Relaxed structures: F-43m ZnSe(110) on Pnma CuSbS2(001)

5 cells of ZnSe(110) on 5 of CuSbS2(001), with [1-1-2] along [1-10]; the film is strained by +3.4% and −2.3% in the plane and −0.7% along its normal. The learned potential PET-MAD placed the film on the substrate, for up to three pairs of terminations. DFT then relaxed up to 6 Å on each side of the interface, with the rest of the substrate held and the rest of the film rigid, and the same atoms of each slab alone.

The interface (40 Cu, 80 S, 40 Sb, 50 Se and 50 Zn atoms), relaxed in r2SCAN+rVV10:
260
Lattice="3.7688 6.0424 0 -15.0753 6.0424 0 0 0 60.48" pbc="T T F"
Sb -10.359 4.495 6.618
Sb -6.59 4.495 6.618
Sb -2.821 4.495 6.618
Sb 0.948 4.495 6.618
Sb -10.359 10.537 6.618
S -14.128 6.824 6.997
S -10.359 6.824 6.997
S -6.591 6.824 6.997
S -2.822 6.824 6.997
S 0.947 6.824 6.997
Cu -0.935 1.495 8.065
Cu -12.241 7.538 8.065
Cu -8.473 7.538 8.065
Cu -4.704 7.538 8.065
Cu -0.935 7.538 8.065
S -8.476 3.757 8.195
S -4.707 3.757 8.195
S -0.938 3.757 8.195
S -12.245 9.799 8.195
S -8.476 9.799 8.195
S -0.946 0.765 10.23
S -12.253 6.808 10.23
S -8.484 6.808 10.23
S -4.715 6.808 10.23
S -0.946 6.808 10.23
Cu -8.481 4.528 10.329
Cu -4.712 4.528 10.329
Cu -0.943 4.528 10.329
Cu 2.826 4.528 10.329
Cu -8.481 10.571 10.329
S -6.595 3.773 11.388
S -2.827 3.773 11.388
S 0.942 3.773 11.388
S -10.364 9.816 11.388
S -6.595 9.816 11.388
Sb -2.827 1.37 11.872
Sb -14.133 7.412 11.872
Sb -10.364 7.412 11.872
Sb -6.595 7.412 11.872
Sb -2.827 7.412 11.872
Sb -8.48 4.672 13.705
Sb -4.711 4.672 13.705
Sb -0.942 4.672 13.705
Sb 2.827 4.672 13.705
Sb -8.48 10.715 13.705
S -4.711 2.269 14.19
S -0.942 2.269 14.19
S -12.249 8.311 14.19
S -8.48 8.311 14.19
S -4.711 8.311 14.19
Cu -2.827 1.515 15.273
Cu 0.942 1.515 15.273
Cu -10.364 7.557 15.273
Cu -6.595 7.557 15.273
Cu -2.827 7.557 15.273
S -10.364 5.284 15.359
S -6.595 5.284 15.359
S -2.827 5.284 15.359
S 0.942 5.284 15.359
S -10.364 11.327 15.359
S -2.827 2.263 17.426
S 0.942 2.263 17.426
S -10.364 8.305 17.426
S -6.595 8.305 17.426
S -2.827 8.305 17.426
Cu -10.364 4.536 17.512
Cu -6.595 4.536 17.512
Cu -2.827 4.536 17.512
Cu 0.942 4.536 17.512
Cu -10.364 10.579 17.512
S -12.249 5.29 18.596
S -8.48 5.29 18.596
S -4.711 5.29 18.596
S -0.942 5.29 18.596
S 2.827 5.29 18.596
Sb -0.942 1.651 19.08
Sb -12.249 7.694 19.08
Sb -8.48 7.694 19.08
Sb -4.711 7.694 19.08
Sb -0.942 7.694 19.08
Sb -10.364 4.391 20.913
Sb -6.595 4.391 20.913
Sb -2.827 4.391 20.913
Sb 0.942 4.391 20.913
Sb -10.364 10.434 20.913
S -14.133 6.795 21.397
S -10.364 6.795 21.397
S -6.595 6.795 21.397
S -2.827 6.795 21.397
S 0.942 6.795 21.397
Cu -0.942 1.506 22.481
Cu -12.249 7.549 22.481
Cu -8.48 7.549 22.481
Cu -4.711 7.549 22.481
Cu -0.942 7.549 22.481
S -8.48 3.78 22.567
S -4.711 3.779 22.567
S -0.942 3.78 22.567
S -12.249 9.822 22.567
S -8.48 9.822 22.567
S -0.942 0.758 24.633
S -12.249 6.801 24.633
S -8.48 6.801 24.633
S -4.711 6.801 24.633
S -0.942 6.801 24.633
Cu -8.48 4.527 24.72
Cu -4.711 4.527 24.72
Cu -0.942 4.527 24.72
Cu -12.249 10.57 24.72
Cu -8.48 10.57 24.72
S -6.595 3.773 25.803
S -2.827 3.773 25.803
S 0.942 3.773 25.803
S -10.364 9.816 25.803
S -6.595 9.816 25.803
Sb -2.827 1.37 26.287
Sb -14.133 7.412 26.287
Sb -10.364 7.412 26.287
Sb -6.595 7.412 26.287
Sb -2.827 7.412 26.287
Sb -8.48 4.672 28.12
Sb -4.711 4.672 28.12
Sb -0.942 4.672 28.12
Sb 2.827 4.672 28.12
Sb -8.48 10.715 28.12
S -4.711 2.269 28.605
S -0.942 2.269 28.605
S -12.249 8.311 28.605
S -8.48 8.311 28.605
S -4.711 8.311 28.605
Cu -6.59 7.516 29.591
Cu -2.832 1.52 29.698
S -6.566 5.261 29.724
Cu -14.121 7.525 29.664
Cu -2.811 7.562 29.706
S -10.443 5.299 29.78
S -2.795 5.289 29.813
S 0.882 5.285 29.769
Cu -10.364 7.592 29.769
S -10.305 11.289 29.788
S -6.61 8.343 31.666
S 1.004 2.259 31.792
S -2.755 2.423 31.775
Cu -6.44 4.544 31.907
S -2.773 8.339 31.862
Cu -10.676 4.516 31.98
Cu 0.744 4.515 31.954
S -10.324 8.316 31.958
Cu -10.091 10.586 32.017
Cu -2.644 4.705 32.079
S -8.535 5.182 32.452
S 2.843 5.157 32.517
S -4.663 5.337 33.023
Sb -8.277 7.366 33.227
Sb -0.889 1.345 33.269
S -0.82 5.505 33.312
Sb -4.59 1.925 33.396
Sb -4.756 7.695 33.438
S -12.245 5.318 33.458
Sb -12.253 7.84 33.56
Zn -9.291 10.755 35.724
Se -8.493 4.64 35.841
Zn -1.158 5.581 35.784
Se -1.829 3.299 35.894
Se 3.669 5.883 35.936
Se -3.075 7.113 35.908
Se -10 8.38 35.895
Zn -8.142 6.941 36.337
Zn -6.604 3.382 36.449
Zn 0.108 2.112 36.539
Se -11.797 5.326 37.793
Se 0.203 6.419 37.758
Zn -2.956 2.758 37.926
Zn -9.698 4.119 37.867
Zn 2.37 5.322 37.896
Zn -4.399 6.505 37.869
Zn -11.205 7.712 37.89
Se -6.498 7.741 37.892
Se 1.796 2.932 37.978
Se -4.97 4.125 37.982
Zn -1.01 5.86 39.821
Zn -9.294 10.734 39.812
Zn 0.457 2.248 39.92
Zn -6.333 3.464 39.915
Se -1.641 3.468 39.878
Se -8.418 4.706 39.881
Se 3.664 5.907 39.891
Zn -7.81 7.092 39.879
Se -3.114 7.114 39.872
Se -9.901 8.337 39.872
Zn -2.916 2.86 41.85
Se 1.773 2.885 41.85
Zn -9.7 4.068 41.85
Se -5.011 4.094 41.85
Se -11.795 5.302 41.85
Zn 2.361 5.277 41.85
Zn -4.423 6.485 41.85
Se 0.265 6.511 41.85
Zn -11.207 7.694 41.85
Se -6.518 7.719 41.85
Zn 0.476 2.256 43.832
Zn -6.308 3.464 43.832
Se -1.619 3.489 43.832
Se -8.403 4.698 43.832
Zn -1.031 5.881 43.832
Se 3.657 5.906 43.832
Zn -7.815 7.09 43.832
Se -3.127 7.115 43.832
Se -9.911 8.323 43.832
Zn -9.323 10.715 43.832
Zn -2.916 2.86 45.813
Se 1.773 2.885 45.814
Zn -9.7 4.068 45.813
Se -5.011 4.094 45.814
Se -11.795 5.302 45.814
Zn 2.361 5.277 45.813
Zn -4.423 6.485 45.813
Se 0.265 6.511 45.814
Zn -11.207 7.694 45.813
Se -6.518 7.719 45.814
Zn 0.476 2.256 47.795
Zn -6.308 3.464 47.795
Se -1.619 3.489 47.795
Se -8.403 4.698 47.795
Zn -1.031 5.881 47.795
Se 3.657 5.906 47.795
Zn -7.815 7.09 47.795
Se -3.127 7.115 47.795
Se -9.911 8.323 47.795
Zn -9.323 10.715 47.795
Zn -2.926 2.854 49.748
Zn -9.71 4.063 49.748
Zn 2.35 5.271 49.748
Zn -4.434 6.48 49.748
Zn -11.218 7.689 49.748
Se 1.756 2.879 49.79
Se -5.027 4.088 49.79
Se -11.811 5.296 49.79
Se 0.249 6.505 49.79
Se -6.535 7.713 49.79
Se -1.62 3.498 51.734
Se -8.404 4.706 51.734
Se 3.657 5.914 51.734
Se -3.127 7.123 51.734
Se -9.911 8.332 51.734
Zn 0.481 2.269 51.833
Zn -6.303 3.477 51.833
Zn -1.027 5.894 51.833
Zn -7.811 7.103 51.833
Zn -9.318 10.728 51.833
Zn -3.29 2.678 53.234
Zn 1.987 5.096 53.234
Zn -4.797 6.304 53.234
Zn -11.581 7.512 53.234
Zn -6.305 9.929 53.234
Se 1.67 2.836 53.874
Se -5.114 4.045 53.874
Se -11.898 5.253 53.874
Se 0.162 6.462 53.874
Se -6.622 7.67 53.874

The strained slab of F-43m ZnSe(110) alone (50 Se and 50 Zn atoms), relaxed in r2SCAN+rVV10:
100
Lattice="3.7688 6.0424 0 -15.0753 6.0424 0 0 0 32" pbc="T T F"
Se -1.718 3.429 6.947
Se -8.502 4.637 6.949
Se 3.558 5.846 6.947
Se -3.226 7.054 6.947
Se -10.009 8.263 6.948
Zn 0.104 2.063 7.591
Zn -6.681 3.27 7.591
Zn -1.404 5.688 7.591
Zn -8.188 6.896 7.592
Zn -9.695 10.522 7.591
Zn -2.907 2.868 8.991
Zn -9.692 4.077 8.992
Zn 2.369 5.285 8.991
Zn -4.415 6.494 8.991
Zn -11.199 7.702 8.992
Se 1.774 2.886 9.09
Se -5.008 4.095 9.09
Se -11.793 5.303 9.09
Se 0.268 6.511 9.09
Se -6.516 7.72 9.09
Se -1.634 3.481 11.034
Se -8.418 4.689 11.034
Se 3.642 5.897 11.034
Se -3.141 7.106 11.034
Se -9.925 8.315 11.034
Zn 0.468 2.249 11.077
Zn -6.316 3.458 11.077
Zn -1.039 5.875 11.077
Zn -7.823 7.083 11.077
Zn -9.331 10.709 11.077
Zn -2.912 2.86 13.03
Se 1.776 2.885 13.03
Zn -9.696 4.069 13.03
Se -5.008 4.094 13.03
Se -11.792 5.302 13.03
Zn 2.364 5.277 13.03
Zn -4.42 6.486 13.03
Se 0.269 6.511 13.03
Zn -11.204 7.694 13.03
Se -6.515 7.719 13.03
Zn 0.48 2.256 15.011
Zn -6.304 3.464 15.011
Se -1.616 3.49 15.012
Se -8.4 4.698 15.012
Zn -1.028 5.881 15.011
Se 3.661 5.907 15.012
Zn -7.812 7.09 15.011
Se -3.123 7.115 15.012
Se -9.907 8.324 15.012
Zn -9.319 10.715 15.011
Zn -2.912 2.86 16.993
Se 1.776 2.885 16.993
Zn -9.696 4.069 16.993
Se -5.008 4.094 16.993
Se -11.792 5.302 16.993
Zn 2.364 5.277 16.993
Zn -4.42 6.486 16.993
Se 0.269 6.511 16.993
Zn -11.204 7.694 16.993
Se -6.515 7.719 16.993
Zn 0.48 2.256 18.974
Zn -6.304 3.464 18.974
Se -1.616 3.49 18.975
Se -8.4 4.698 18.975
Zn -1.028 5.881 18.974
Se 3.661 5.907 18.975
Zn -7.812 7.09 18.974
Se -3.123 7.115 18.975
Se -9.907 8.324 18.975
Zn -9.319 10.715 18.974
Zn -2.923 2.855 20.928
Zn -9.707 4.063 20.928
Zn 2.353 5.272 20.928
Zn -4.431 6.48 20.928
Zn -11.214 7.689 20.928
Se 1.76 2.879 20.97
Se -5.024 4.088 20.97
Se -11.808 5.296 20.97
Se 0.252 6.505 20.97
Se -6.532 7.713 20.97
Se -1.616 3.498 22.913
Se -8.4 4.706 22.913
Se 3.66 5.915 22.913
Se -3.124 7.123 22.913
Se -9.908 8.332 22.913
Zn 0.484 2.269 23.012
Zn -6.3 3.478 23.012
Zn -1.024 5.894 23.012
Zn -7.808 7.103 23.012
Zn -9.315 10.728 23.012
Zn -3.286 2.679 24.413
Zn 1.99 5.096 24.413
Zn -4.794 6.304 24.413
Zn -11.578 7.513 24.413
Zn -6.301 9.93 24.413
Se 1.673 2.837 25.053
Se -5.111 4.045 25.053
Se -11.895 5.254 25.053
Se 0.166 6.462 25.053
Se -6.618 7.671 25.053

The interface (40 Cu, 80 S, 40 Sb, 50 Se and 50 Zn atoms), relaxed in r2SCAN+rVV10:
260
Lattice="3.7688 6.0424 0 -15.0753 6.0424 0 0 0 61.44" pbc="T T F"
S -2.828 2.344 6.97
S 0.941 2.344 6.97
S -10.365 8.387 6.97
S -6.596 8.387 6.97
S -2.828 8.387 6.97
Cu -10.361 4.447 7.636
Cu -6.593 4.447 7.636
Cu -2.824 4.447 7.636
Cu 0.945 4.447 7.636
Cu -10.361 10.49 7.636
S -12.246 5.472 8.062
S -8.477 5.472 8.062
S -4.709 5.472 8.062
S -0.94 5.472 8.062
S 2.829 5.472 8.062
Sb -0.942 1.808 8.613
Sb -12.248 7.851 8.613
Sb -8.48 7.851 8.613
Sb -4.711 7.851 8.613
Sb -0.942 7.851 8.613
Sb -10.367 4.441 10.595
Sb -6.598 4.441 10.595
Sb -2.829 4.441 10.595
Sb 0.94 4.441 10.595
Sb -10.367 10.484 10.595
S -14.133 6.83 11.055
S -10.364 6.83 11.055
S -6.596 6.83 11.055
S -2.827 6.83 11.055
S 0.942 6.83 11.055
Cu -0.942 1.506 12.121
Cu -12.249 7.549 12.121
Cu -8.48 7.549 12.121
Cu -4.711 7.549 12.121
Cu -0.942 7.549 12.121
S -8.48 3.78 12.207
S -4.711 3.779 12.207
S -0.942 3.78 12.207
S -12.249 9.822 12.207
S -8.48 9.822 12.207
S -0.942 0.758 14.274
S -12.249 6.801 14.274
S -8.48 6.801 14.274
S -4.711 6.801 14.274
S -0.942 6.801 14.274
Cu -8.48 4.527 14.36
Cu -4.711 4.527 14.36
Cu -0.942 4.527 14.36
Cu -12.249 10.57 14.36
Cu -8.48 10.57 14.36
S -6.595 3.773 15.444
S -2.827 3.773 15.444
S 0.942 3.773 15.444
S -10.364 9.816 15.444
S -6.595 9.816 15.444
Sb -2.827 1.37 15.928
Sb -14.133 7.412 15.928
Sb -10.364 7.412 15.928
Sb -6.595 7.412 15.928
Sb -2.827 7.412 15.928
Sb -8.48 4.672 17.761
Sb -4.711 4.672 17.761
Sb -0.942 4.672 17.761
Sb 2.827 4.672 17.761
Sb -8.48 10.715 17.761
S -4.711 2.269 18.245
S -0.942 2.269 18.245
S -12.249 8.311 18.245
S -8.48 8.311 18.245
S -4.711 8.311 18.245
Cu -2.827 1.515 19.329
Cu 0.942 1.515 19.329
Cu -10.364 7.557 19.329
Cu -6.595 7.557 19.329
Cu -2.827 7.557 19.329
S -10.364 5.284 19.415
S -6.595 5.284 19.415
S -2.827 5.284 19.415
S 0.942 5.284 19.415
S -10.364 11.327 19.415
S -2.827 2.263 21.482
S 0.942 2.263 21.482
S -10.364 8.305 21.482
S -6.595 8.305 21.482
S -2.827 8.305 21.482
Cu -10.364 4.536 21.568
Cu -6.595 4.536 21.568
Cu -2.827 4.536 21.568
Cu 0.942 4.536 21.568
Cu -10.364 10.579 21.568
S -12.249 5.29 22.651
S -8.48 5.29 22.651
S -4.711 5.29 22.651
S -0.942 5.29 22.651
S 2.827 5.29 22.651
Sb -0.942 1.651 23.136
Sb -12.249 7.694 23.136
Sb -8.48 7.694 23.136
Sb -4.711 7.694 23.136
Sb -0.942 7.694 23.136
Sb -10.364 4.391 24.968
Sb -6.595 4.391 24.968
Sb -2.827 4.391 24.968
Sb 0.942 4.391 24.968
Sb -10.364 10.434 24.968
S -14.133 6.795 25.453
S -10.364 6.795 25.453
S -6.595 6.795 25.453
S -2.827 6.795 25.453
S 0.942 6.795 25.453
Cu -0.942 1.506 26.536
Cu -12.249 7.549 26.536
Cu -8.48 7.549 26.536
Cu -4.711 7.549 26.536
Cu -0.942 7.549 26.536
S -8.48 3.78 26.623
S -4.711 3.779 26.623
S -0.942 3.78 26.623
S -12.249 9.822 26.623
S -8.48 9.822 26.623
S -0.942 0.758 28.689
S -12.249 6.801 28.689
S -8.48 6.801 28.689
S -4.711 6.801 28.689
S -0.942 6.801 28.689
Cu -8.48 4.527 28.775
Cu -4.711 4.527 28.775
Cu -0.942 4.527 28.775
Cu -12.249 10.57 28.775
Cu -8.48 10.57 28.775
S -6.601 3.799 29.828
S -6.583 9.831 29.834
S -10.368 9.859 29.844
S -2.817 3.788 29.861
S 0.95 3.799 29.86
Sb -2.842 1.392 30.306
Sb -14.123 7.446 30.283
Sb -6.594 7.433 30.273
Sb -10.357 7.487 30.391
Sb -2.835 7.478 30.384
Sb -4.728 4.767 32.108
Sb -8.406 10.834 32.127
Sb -8.5 4.821 32.331
Sb -0.941 4.754 32.267
Sb 2.821 4.777 32.269
S -8.569 8.434 32.722
S -4.858 2.375 32.757
S -12.125 8.453 32.832
S -4.677 8.476 32.817
S -0.974 2.428 32.998
Cu -14.082 7.529 33.144
Cu -2.927 1.446 33.246
Cu -6.625 7.521 33.177
S -10.25 11.419 33.748
S -2.909 5.324 33.751
S -6.52 5.387 33.837
Cu -2.894 7.562 33.842
S -10.437 5.375 33.91
S 0.927 5.362 33.921
Cu -10.325 7.644 33.972
Se -10.001 8.705 36.285
Se -3.05 7.703 36.37
Se -0.3 0.397 36.467
Se -1.661 3.965 36.451
Se -8.47 5.172 36.505
Zn -9.731 11.06 36.731
Zn -6.523 3.942 36.96
Zn -1.274 6.228 36.987
Zn -8.117 7.445 36.996
Zn 0.178 2.635 37.053
Se -11.864 5.78 38.403
Zn -4.361 7.082 38.371
Zn -11.19 8.153 38.368
Zn -2.843 3.416 38.466
Se 1.847 3.427 38.546
Zn -9.72 4.633 38.473
Se -4.917 4.694 38.539
Zn 2.382 5.835 38.512
Se -6.481 8.271 38.513
Se 0.295 7.075 38.57
Se -3.125 7.68 40.442
Se -9.916 8.831 40.414
Se -0.082 0.401 40.499
Zn 0.505 2.786 40.502
Zn -6.289 4.028 40.483
Se -1.588 4.033 40.495
Se -8.405 5.239 40.474
Zn -1.038 6.429 40.514
Zn -7.801 7.624 40.497
Zn -9.301 11.23 40.466
Zn -2.893 3.406 42.454
Se 1.796 3.432 42.454
Zn -9.677 4.615 42.454
Se -4.988 4.64 42.454
Se -11.772 5.848 42.454
Zn 2.384 5.823 42.454
Zn -4.4 7.032 42.454
Se 0.288 7.057 42.454
Zn -11.184 8.24 42.454
Se -6.496 8.265 42.454
Se -0.089 0.41 44.436
Zn 0.499 2.802 44.435
Zn -6.285 4.011 44.435
Se -1.596 4.036 44.436
Se -8.38 5.244 44.436
Zn -1.008 6.428 44.435
Zn -7.792 7.636 44.435
Se -3.104 7.661 44.436
Se -9.888 8.87 44.436
Zn -9.3 11.261 44.435
Zn -2.893 3.406 46.417
Se 1.796 3.432 46.417
Zn -9.677 4.615 46.417
Se -4.988 4.64 46.417
Se -11.772 5.848 46.417
Zn 2.384 5.823 46.417
Zn -4.4 7.032 46.417
Se 0.288 7.057 46.417
Zn -11.184 8.24 46.417
Se -6.496 8.265 46.417
Se -0.089 0.41 48.399
Zn 0.499 2.802 48.398
Zn -6.285 4.011 48.398
Se -1.596 4.036 48.399
Se -8.38 5.244 48.399
Zn -1.008 6.428 48.398
Zn -7.792 7.636 48.398
Se -3.104 7.661 48.399
Se -9.888 8.87 48.399
Zn -9.3 11.261 48.398
Zn -2.903 3.401 50.352
Se 1.779 3.425 50.394
Zn -9.687 4.609 50.352
Se -5.005 4.634 50.394
Se -11.789 5.843 50.394
Zn 2.373 5.818 50.352
Zn -4.411 7.026 50.352
Se 0.272 7.051 50.394
Zn -11.195 8.235 50.352
Se -6.512 8.259 50.394
Se -0.089 0.418 52.337
Se -1.597 4.044 52.337
Se -8.381 5.252 52.337
Se -3.104 7.669 52.337
Se -9.888 8.878 52.337
Zn 0.504 2.815 52.436
Zn -6.28 4.024 52.436
Zn -1.004 6.441 52.436
Zn -7.788 7.649 52.436
Zn -9.295 11.275 52.436
Zn -3.267 3.225 53.837
Zn -10.051 4.433 53.837
Zn 2.01 5.642 53.837
Zn -4.774 6.85 53.837
Zn -11.558 8.059 53.837
Se 1.693 3.383 54.477
Se -5.091 4.591 54.477
Se -11.875 5.8 54.477
Se 0.185 7.008 54.477
Se -6.599 8.217 54.477
